Relaxed structures: bilayer AlOCl

The layers stand free in vacuum.

One layer alone (2 Al, 2 Cl and 2 O atoms), relaxed in r2SCAN+rVV10:
6
Lattice="3.1415 0 0 0 3.6113 0 0 0 27" pbc="T T F"
Cl 0 0 14.906
Al 1.571 0 16.578
O 1.571 1.806 17.015
O 0 0 17.786
Al 0 1.806 18.223
Cl 1.571 1.806 19.896
